Relaxed surfaces of Cs4Mg3H10 (I4/mmm)

Miller indices refer to the conventional cell with roughly a = 4.2 Å, c = 31.5 Å. A slab's termination, or an adsorbate's site, needn't be the most stable one. Unless it was free, the lattice is the bulk crystal's, which may come from another functional.

A (114) slab (16 Cs, 40 H and 12 Mg atoms), relaxed in r2SCAN+rVV10 with the first 23 atoms held:
68
Lattice="5.9879 0 0 2.994 16.8437 0 0 0 27.5736" pbc="T T F"
H 2.994 14.552 11.841
Cs 5.988 14.551 11.841
Mg 5.988 7.586 12.395
H 4.491 12.054 12.493
H 7.485 12.054 12.493
Mg 2.994 16.522 12.591
Cs 2.994 9.558 13.145
H 5.988 9.556 13.144
H 5.988 1.488 13.279
Cs 2.994 1.714 13.365
H 1.497 7.035 13.787
H 4.491 7.035 13.787
Mg 5.988 11.522 13.892
H 4.491 16.009 13.997
H 7.485 16.009 13.997
Cs 5.988 4.486 14.419
H 2.994 4.712 14.505
Cs 2.994 13.486 14.639
H 5.988 13.487 14.639
Mg 2.994 6.522 15.193
H 4.491 10.99 15.291
H 7.485 10.99 15.291
Mg 5.988 15.458 15.389
H 5.998 13.838 6.951
Cs 2.918 15.507 8.038
H 4.182 9.149 8.408
H 4.405 1.087 8.586
Cs 5.867 6.782 8.558
Mg 5.935 13.85 8.709
H 2.838 6.828 9.022
H 5.889 15.698 9.174
H 4.434 13.209 9.684
H 7.473 13.233 9.673
Mg 3.131 8.56 9.784
Mg 3.238 0.64 9.969
Cs 5.964 10.622 10.159
Cs 5.985 2.765 10.408
H 2.954 10.698 10.418
H 2.944 2.457 10.512
H 1.485 8.189 10.932
H 4.541 8.081 11.043
Mg 2.976 12.584 11.055
H 1.506 0.222 11.154
H 4.544 0.199 11.314
Cs 2.981 5.483 11.613
H 5.997 5.783 11.597
H 2.953 8.388 15.882
H 2.999 0.41 16.149
Cs 6.009 0.805 16.097
Cs 5.953 8.391 16.126
H 4.376 5.928 16.432
H 1.592 5.867 16.585
Mg 2.963 10.217 16.656
H 4.535 15.084 16.811
H 7.419 15.08 16.806
Cs 3.222 3.439 17.074
H 6.073 3.535 17.379
Cs 5.971 12.185 17.725
Mg 2.977 14.595 17.796
H 4.323 9.99 17.86
H 7.613 9.965 17.886
H 2.979 12.818 17.884
Mg 6.551 5.219 18.114
H 5.81 6.627 18.949
Cs 3.059 7.57 19.033
Cs 5.953 16.675 19.045
H 2.971 15.862 19.127
H 1.957 4.638 19.204
